Relaxed structures: amorphous Sn55In39W6 oxide

A learned potential made each cell by melting and quenching, and DFT then relaxed it at 0 K.

A cell of the glass, with its volume free (In14O65Sn19W2), relaxed in r2SCAN+rVV10:
100
Lattice="11.0129 0 0 0 11.0129 0 0 0 11.0129" pbc="T T T"
O 9.687 0.262 0.033
O 4.824 3.31 0.058
O 10.42 7.839 0.458
O 6.743 1.485 0.616
O 9.09 3.438 0.589
Sn 6.13 4.833 0.609
W 2.835 6.114 0.607
O 2.767 7.887 0.56
O 1.389 10.482 0.726
O 7.854 5.932 0.772
O 4.027 0.555 0.868
O 1.761 2.907 0.966
O 7.64 8.87 0.985
In 6.159 10.507 1.038
In 0.048 4.184 1.149
Sn 3.633 2.401 1.31
Sn 3.231 9.745 1.336
O 1.114 5.949 1.371
In 8.624 1.495 1.452
O 3.576 5.22 1.99
O 10.746 1.479 2.124
O 10.209 9.651 2.38
In 0.16 7.535 2.472
O 6.272 4.798 2.568
O 4.793 9.532 2.555
O 7.525 10.905 2.668
O 1.911 8.96 2.796
O 10.079 4.441 2.92
Sn 8.343 9.052 2.937
In 8.247 5.466 3
O 9.226 7.275 3.016
Sn 0.621 10.762 3.136
O 4.148 2.796 3.161
O 2.409 0.598 3.287
O 8.352 2.326 3.405
Sn 10.29 2.601 3.846
O 1.18 3.253 3.898
In 4.633 4.942 3.916
O 1.004 6.418 4.098
O 6.937 8.248 4.083
Sn 2.738 2.197 4.439
O 4.226 7.053 4.354
Sn 5.172 8.906 4.422
In 7.397 0.896 4.574
In 2.28 7.897 4.703
O 0.346 9.217 4.701
O 10.85 0.78 4.791
O 5.56 0.022 4.937
O 8.033 5.636 5.014
O 8.773 10.141 4.978
O 5.779 3.55 5.132
O 3.083 4.114 5.345
In 0.934 4.839 5.392
O 10.141 3.579 5.57
O 3.631 9.36 5.755
W 10.291 9.916 6.001
Sn 7.451 4.228 6.138
O 7.882 2.172 6.189
O 3.176 1.439 6.291
O 1.682 7.364 6.661
Sn 4.739 0.09 6.772
In 4.527 3.434 6.83
O 9.954 8.416 6.874
O 1.086 10.247 6.888
Sn 9.661 2.368 7.146
O 9.602 0.246 7.303
O 6.008 4.941 7.328
O 6.003 9.689 7.298
O 0.659 2.398 7.437
O 0.655 5.084 7.498
O 8.871 4.19 7.703
Sn 2.555 8.754 7.703
O 5.341 1.739 7.866
Sn 1.761 0.803 7.951
In 10.927 6.93 8.095
O 3.519 4.47 8.256
O 3.37 10.54 8.278
O 4.172 7.83 8.473
Sn 1.665 3.904 8.79
In 5.064 5.962 8.768
O 8.629 2.011 9.016
Sn 8.823 0.003 9.234
O 1.155 8.321 9.16
Sn 5.691 9.078 9.151
O 0.421 0.106 9.33
O 2.339 2.071 9.427
O 6.8 7.45 9.435
O 9.343 9.076 9.448
O 9.503 6.155 9.512
O 6.873 10.753 9.645
In 6.211 2.049 9.725
Sn 8.949 4.165 9.721
O 6.902 4.13 9.872
O 0.01 3.592 9.99
O 2.152 5.404 10.124
Sn 0.103 9.429 10.516
Sn 8.457 7.541 10.687
O 4.707 6.041 10.836
O 4.791 9.396 10.888
In 0.646 1.442 10.959

A cell of the glass, with its volume free (In14O67Sn20W2), relaxed in r2SCAN+rVV10:
103
Lattice="11.0703 0 0 0 11.0703 0 0 0 11.0703" pbc="T T T"
W 3.159 4.111 0.331
O 7.465 8.82 0.429
O 3.583 2.206 0.536
O 10.027 7.557 0.846
O 6.986 5.964 0.925
O 4.963 8.576 1.037
O 10.026 4.643 1.15
In 8.918 10.252 1.142
O 2.844 10.68 1.194
Sn 5.62 2.064 1.35
O 2.44 5.455 1.276
O 6.11 11.034 1.263
O 7.268 3.265 1.613
O 4.649 4.052 1.617
Sn 3.034 8.752 1.555
Sn 9.314 2.854 1.742
Sn 1.001 0.349 1.784
O 10.82 9.887 1.981
O 8.586 1.004 2.19
O 0.132 2.135 2.199
O 1.661 7.757 2.531
In 7.475 5.192 2.74
Sn 6.077 9.322 2.693
In 10.578 7.869 2.936
O 8.139 9.573 3.021
O 4.758 1.988 3.198
Sn 2.094 5.936 3.423
O 4.02 9.249 3.403
O 1.926 0.634 3.525
O 8.974 3.807 3.542
O 4.101 5.984 3.537
O 0.137 5.915 3.607
O 2.342 3.902 3.655
Sn 4.37 3.94 3.791
O 8.737 6.582 3.833
O 6.282 7.699 3.845
In 3.89 0.248 4.024
Sn 8.168 0.502 4.098
O 6.125 10.844 4.073
In 0.883 2.36 4.154
O 6.277 4.462 4.185
O 10.146 0.815 4.592
Sn 9.801 5.111 4.842
O 10.226 8.611 4.867
In 8.005 8.21 5.034
In 4.445 7.529 5.062
O 7.208 1.795 5.334
O 2.389 6.846 5.259
O 10.868 3.549 5.484
O 8.276 10.25 5.738
Sn 10.599 10.339 5.746
O 4.589 3.563 5.838
O 1.955 2.145 5.964
Sn 6.643 3.588 5.98
O 1.44 10.358 6.039
O 4.19 0.328 6.08
O 5.853 8.832 6.232
O 8.219 4.779 6.266
In 6.225 10.918 6.298
O 10.474 6.158 6.49
O 5.202 6.288 6.779
O 3.338 8.702 6.909
In 1.327 6.599 6.997
Sn 2.49 0.596 7.114
Sn 0.74 3.207 7.207
O 8.138 7.718 7.203
O 2.031 4.652 7.355
In 4.057 4.719 7.654
O 10.124 10.578 7.707
O 6.926 0.924 7.891
In 9.095 5.728 7.949
Sn 6.091 7.709 7.886
O 6.026 3.743 8.055
O 0.903 1.501 8.253
O 10.295 3.74 8.387
O 0.956 8.253 8.445
O 3.537 1.979 8.458
O 3.039 6.669 8.519
Sn 8.769 9.411 8.463
W 2.917 8.5 8.588
Sn 5.505 1.828 8.813
O 6.845 9.437 8.834
O 2.593 10.411 8.756
O 9.498 7.801 9.424
O 4.635 8.549 9.37
In 10.415 0.961 9.484
O 6.699 6.628 9.453
O 0.356 5.847 9.621
O 8.673 5.174 9.921
O 4.875 0.247 9.972
O 4.201 4.676 10.015
O 9.128 10.554 10.157
In 2.8 0.782 10.279
In 6.512 4.649 10.328
Sn 0.32 7.638 10.344
Sn 10.607 4.193 10.38
O 6.166 2.614 10.511
O 1.593 3.545 10.627
Sn 5.83 9.737 10.627
O 9.661 2.412 10.773
O 2.145 8.341 10.782
O 0.828 0.524 10.88
Sn 8.25 7.026 10.908

A cell of the glass, with its volume free (In14O67Sn20W2), relaxed in r2SCAN+rVV10:
103
Lattice="11.1125 0 0 0 11.1125 0 0 0 11.1125" pbc="T T T"
O 4.302 1.324 0.109
O 3.595 8.53 0.159
Sn 6.527 2.302 0.273
O 8.484 6.279 0.484
In 5.08 10.273 0.537
In 4.326 4.993 0.581
Sn 1.701 8.314 0.706
O 1.663 1.758 0.752
O 9.734 10.862 0.797
In 1.115 4.948 0.923
In 6.851 7.59 0.932
O 6.442 0.618 1.469
In 0.287 0.577 1.74
Sn 3.401 2.188 1.697
O 5.205 3.189 1.735
O 1.853 10.156 1.73
O 5.569 6.139 1.815
O 2.247 6.571 1.829
O 2.807 4.069 1.855
O 0.09 7.936 1.971
O 10.567 4.986 2.144
Sn 9.505 6.735 2.239
O 5.74 9.022 2.177
O 7.605 2.861 2.41
O 8.266 8.248 2.372
O 10.55 2.169 2.917
Sn 9.303 3.696 3.039
In 6.165 4.451 3.234
O 8.154 5.344 3.216
O 3.225 1.091 3.316
In 4.813 7.549 3.347
Sn 6.826 1.25 3.383
O 2.966 8.428 3.386
Sn 1.301 7.15 3.588
O 0.433 11.054 3.743
Sn 2.297 10.312 3.757
O 8.527 0.241 3.856
In 7.471 9.4 3.863
O 10.465 6.734 4.1
O 4.809 5.663 4.282
O 5.898 10.855 4.274
O 5.746 2.615 4.421
Sn 10.197 1.115 4.691
O 1.755 5.572 4.749
O 8.957 2.877 4.963
O 6.059 8.215 5.018
O 1.1 8.75 5.002
In 4.026 1.697 5.295
O 8.939 8.635 5.29
O 3.305 10.709 5.438
O 0.598 1.996 5.774
O 2.987 3.453 5.753
Sn 3.494 5.485 5.763
Sn 9.729 6.83 5.936
O 8.012 5.746 5.99
O 3.232 7.624 6.002
In 5.216 9.99 6.135
O 10.449 4.853 6.203
O 10.203 11.042 6.339
Sn 1.068 3.854 6.398
O 7.25 10.63 6.74
Sn 8.671 3.965 6.763
In 6.493 7.009 6.789
W 1.735 8.422 6.756
Sn 8.919 9.664 7.005
O 4.987 0.896 7.064
O 4.941 5.595 7.073
O 0.257 7.427 7.09
O 6.801 3.444 7.332
O 2.101 5.313 7.391
O 1.49 10.063 7.374
O 5.388 8.564 7.645
In 0.477 0.848 7.657
In 7.085 1.359 7.655
O 9.081 2.157 7.738
O 8.798 7.729 7.687
O 0.528 3.084 8.216
O 2.596 7.903 8.514
O 4.203 3.148 8.631
Sn 5.626 4.525 8.654
O 9.185 4.681 8.7
O 2.323 1.184 8.809
O 6.782 6.196 8.773
O 9.277 10.52 8.776
Sn 4.317 1.179 9.038
Sn 2.313 5.996 9.213
Sn 4.503 8.352 9.414
In 8.677 6.555 9.533
O 6.323 1.306 9.578
Sn 9.669 2.899 9.581
O 4.345 10.372 9.573
O 10.891 1.096 9.733
O 4.243 6.209 9.825
Sn 1.472 2.529 9.995
W 10.133 10.076 10.347
O 2.493 4.299 10.367
O 0.743 9.588 10.383
O 9.374 8.485 10.451
O 6.204 8.718 10.493
O 5.986 4.121 10.604
O 1.028 6.674 10.579
O 11.078 3.643 10.799
O 8.453 2.481 11.023

A cell of the glass, with its volume free (In14O65Sn19W2), relaxed in r2SCAN+rVV10:
100
Lattice="10.9528 0 0 0 10.9528 0 0 0 10.9528" pbc="T T T"
O 5.051 3.729 0.242
O 10.152 2.196 0.458
O 1.24 4.004 0.468
O 8.682 7.399 0.71
O 2.461 9.006 0.72
O 0.317 10.666 0.718
In 6.507 7.373 0.896
In 3.182 3.318 1.037
O 4.307 0.433 1.136
O 6.789 0.927 1.117
O 0.773 6.674 1.421
Sn 2.879 7.205 1.49
O 1.809 1.78 1.605
Sn 6.521 2.909 1.582
In 2.483 10.693 1.994
In 10.945 3.354 2.146
O 6.599 5.061 2.066
O 4.823 7.068 2.24
O 6.881 9.095 2.16
O 9.622 4.976 2.287
Sn 9.962 7.008 2.304
Sn 5.707 10.675 2.44
In 10.096 10.82 2.439
O 3.043 5.117 2.484
O 4.827 3.074 2.803
O 7.775 2.918 3.181
O 9.909 8.852 3.189
O 4.021 9.836 3.225
O 10.225 1.749 3.341
Sn 4.962 5.166 3.33
O 2.348 7.622 3.419
O 8.265 6.936 3.542
O 1.05 10.602 3.502
Sn 8.053 4.89 3.558
O 8.26 10.814 3.635
O 1.108 3.71 3.916
O 5.845 0.978 4.009
Sn 7.817 8.865 3.995
Sn 1.775 5.597 4.096
O 2.97 1.394 4.177
O 0.05 6.653 4.184
Sn 4.115 8.268 4.45
In 0.844 1.601 4.772
In 8.446 1.606 4.758
W 4.505 1.975 4.78
O 6.429 5.135 4.781
O 4.005 6.25 4.806
O 5.985 8.785 4.818
In 0.828 9.074 4.889
O 4.174 3.725 5.134
O 9.111 4.8 5.281
O 2.708 8.604 5.849
In 9.696 6.695 5.955
O 8.407 8.479 5.959
O 0.247 10.792 6.007
O 10.021 2.22 6.101
O 7.027 2.528 6.086
O 1.885 5.36 6.131
O 4.502 1.32 6.46
O 7.908 10.947 6.533
O 0.206 7.951 6.613
In 7.582 4.573 6.655
In 4.286 5.203 6.661
O 1.689 1.997 6.876
Sn 1.904 7.291 7.369
W 7.532 9.323 7.482
Sn 10.775 1.03 7.555
Sn 1.466 3.89 7.573
O 5.978 8.518 7.585
O 8.779 6.083 7.736
Sn 7.31 1.539 7.828
O 5.911 4.942 7.807
O 3.789 6.841 7.782
O 3.411 3.705 7.983
Sn 3.713 1.689 8.331
O 7.928 3.512 8.463
O 1.123 5.627 8.48
O 6.889 10.711 8.738
O 9.117 1.286 8.78
O 8.577 8.645 8.758
O 2.191 8.663 8.761
O 0.214 2.881 8.854
O 4.079 10.77 8.931
O 5.67 2.17 8.976
In 4.255 8.544 8.974
O 0.757 0.184 9.132
Sn 6.234 4.222 9.631
Sn 8.871 6.745 9.669
Sn 9.34 3.145 9.854
O 10.804 7.48 9.888
O 2.768 2.095 10.066
O 6.916 6.115 10.123
O 9.887 5.049 10.244
In 0.878 9.247 10.211
In 5.578 0.039 10.402
Sn 0.894 5.774 10.502
O 5.475 8.819 10.623
Sn 0.948 1.513 10.672
O 2.865 6.287 10.694
O 7.62 3.369 10.928

A cell of the glass, with its volume free (In14O67Sn20W2), relaxed in r2SCAN+rVV10:
103
Lattice="11.0547 0 0 0 11.0547 0 0 0 11.0547" pbc="T T T"
Sn 6.216 5.211 0.075
Sn 10.508 9.271 0.087
O 8.641 2.124 0.176
In 3.855 7.51 0.349
Sn 1.579 1.42 0.528
O 1.142 10.357 0.594
O 8.907 10.592 0.552
O 3.955 9.505 0.848
O 7.663 6.483 0.868
In 3.177 4.538 1.07
O 5.555 0.636 1.157
O 10.162 5.657 1.456
O 4.77 6.006 1.477
O 6.541 4.051 1.683
In 7.005 10.213 1.727
O 0.107 1.905 1.844
O 10.33 8.279 1.81
O 2.265 7.812 1.96
Sn 9.139 1.783 2.139
Sn 0.626 6.706 2.22
Sn 2.426 9.798 2.169
O 2.47 0.832 2.319
In 5.76 2.293 2.417
O 1.811 5.112 2.615
O 3.929 3.363 2.678
In 8.696 7.058 2.689
O 7.431 0.934 2.905
O 9.08 3.572 2.878
O 7.93 9.01 3.077
In 5.668 5.399 3.324
O 0.865 9.974 3.435
Sn 0.811 1.078 3.621
O 9.895 0.582 3.68
O 5.516 7.646 3.675
O 3.853 9.801 3.737
O 10.487 6.539 3.881
O 7.593 5.868 3.966
Sn 2.677 4.111 4.141
O 6.428 3.412 4.378
O 1.172 2.822 4.568
Sn 8.415 4.14 4.609
In 8.56 10.286 4.592
O 4.076 5.429 4.692
W 4.953 8.842 4.815
O 1.517 7.704 5.197
O 1.669 0.363 5.329
O 9.655 2.652 5.333
O 6.51 9.664 5.33
Sn 0.9 9.539 5.424
O 3.709 2.96 5.485
O 1.617 5.065 5.818
Sn 0.088 6.416 5.756
O 9.978 9.168 5.839
O 9.322 5.393 6.082
O 4.272 7.731 6.102
O 8.098 0.531 6.246
In 3.449 1.03 6.153
Sn 5.663 3.331 6.292
O 4.158 10.17 6.355
O 5.474 1.391 6.584
O 6.048 5.391 6.597
In 1.156 3.245 6.786
O 7.714 3.415 6.812
In 3.811 5.708 6.814
W 9.33 1.776 6.884
O 10.719 0.676 7.018
O 1.58 9.524 7.315
In 6.328 10.748 7.319
Sn 7.829 5.38 7.539
O 10.389 3.221 7.74
O 11.004 6.937 7.713
O 7.893 7.368 7.79
Sn 3.477 8.862 7.763
O 2.345 1.789 7.857
O 4.464 3.886 7.871
In 9.668 8.656 7.945
O 2.883 7.004 8.229
O 5.449 9.045 8.303
O 1.951 4.451 8.426
O 7.955 9.981 8.564
In 1.221 0.058 8.653
O 8.657 1.726 8.684
Sn 1.219 6.17 9.249
O 6.067 0.753 9.346
Sn 3.279 3.142 9.341
O 10.649 9.928 9.26
O 3.171 10.11 9.305
Sn 6.909 8.244 9.422
O 7.828 5.083 9.609
In 10.082 2.995 9.848
O 10.592 4.985 9.793
Sn 7.955 0.439 10.036
O 0.348 1.405 10
O 5.551 6.889 10.087
O 8.852 8.059 10.128
O 3.345 1.35 10.466
O 0.216 7.417 10.525
Sn 4.68 10.881 10.536
O 4.66 3.958 10.618
O 2.516 6.077 10.8
Sn 9.374 6.214 10.783
O 6.407 9.607 10.863
O 1.915 3.337 10.984

A cell of the glass, with its volume free (In14O67Sn20W2), relaxed in r2SCAN+rVV10:
103
Lattice="11.0437 0 0 0 11.0437 0 0 0 11.0437" pbc="T T T"
Sn 8.149 0.57 0.086
O 3.57 8.619 0.41
In 3.106 2.064 0.462
In 5.263 9.814 0.497
O 6.382 6.492 0.71
O 7.482 9.548 0.757
O 2.118 4.761 0.927
O 9.789 10.857 1.112
O 4.659 3.358 1.218
Sn 2.938 6.771 1.324
O 1.104 2.193 1.435
O 7.912 4.291 1.386
O 10.58 4.953 1.466
O 1.076 7.527 1.527
O 9.058 7.507 1.467
O 4.221 0.58 1.593
O 7.392 1.248 1.895
O 1.372 10.739 2.053
Sn 8.957 9.409 2.315
Sn 1.026 3.93 2.444
Sn 10.916 0.927 2.503
In 7.241 6.164 2.622
Sn 10.514 6.605 2.582
O 3.909 5.706 2.703
O 5.431 9.75 2.797
O 10.012 2.712 2.909
Sn 7.924 2.893 2.905
Sn 1.483 9.028 2.896
O 3.198 8.074 3.057
Sn 4.554 3.902 3.228
W 4.84 0.432 3.308
O 2.711 3.043 3.363
O 10.59 8.472 3.379
O 6.512 4.333 3.463
O 0.972 5.639 3.64
O 7.941 8.476 3.689
O 9.58 10.829 3.686
O 5.395 2.09 3.8
O 9.025 5.929 3.863
O 5.764 7.066 3.87
O 3.411 0.281 4.321
Sn 3.9 6.801 4.492
Sn 6.249 8.882 4.553
O 0.452 1.086 4.664
O 6.277 10.952 4.707
O 1.38 9.563 4.797
O 8.157 2.395 4.905
O 3.866 4.863 5.148
In 2.233 2.091 5.174
O 0.686 3.649 5.24
Sn 10.614 10.284 5.387
In 8.928 6.967 5.68
O 2.329 7.131 5.674
O 4.582 8.601 5.792
In 10.175 2.389 5.867
Sn 1.257 5.456 5.857
Sn 7.264 0.991 6.091
O 7.066 7.822 6.102
O 9.582 8.839 6.293
In 2.657 9.377 6.391
O 9.166 0.421 6.45
O 6.135 4.216 6.688
O 10.661 6.211 6.677
O 3.299 2.566 6.843
O 0.697 10.446 7.069
In 4.121 4.543 7.3
O 6.654 10.279 7.292
O 3.566 0.002 7.359
O 8.247 5.684 7.442
O 0.566 2.04 7.504
O 8.897 2.985 7.522
O 6.342 1.804 7.649
Sn 5.881 8.192 7.641
O 2.065 5 7.664
W 7.503 4.124 7.808
O 4.703 6.647 8.023
In 8.675 9.718 8
Sn 2.397 1.466 8.32
O 2.125 8.642 8.272
Sn 5.287 0.263 8.564
In 10.632 6.365 8.79
O 7.482 8.199 8.848
Sn 0.609 9.715 8.913
O 4.931 9.28 9.123
O 10.174 8.482 9.154
In 10.596 1.973 9.297
O 9.176 0.167 9.374
O 4.052 4.034 9.356
In 3.429 7.69 9.472
O 7.063 4.158 9.559
O 10.806 4.239 9.586
O 1.117 0.364 9.693
O 3.854 1.094 9.726
Sn 2.086 4.698 9.827
O 1.413 6.572 9.824
O 1.814 2.711 9.903
O 9.036 6.064 10.11
O 6.294 0.292 10.357
O 3.843 6.11 10.735
O 9.226 2.34 10.829
In 7.856 7.61 10.76
In 5.436 4.742 10.872
Sn 9.346 4.35 11.039
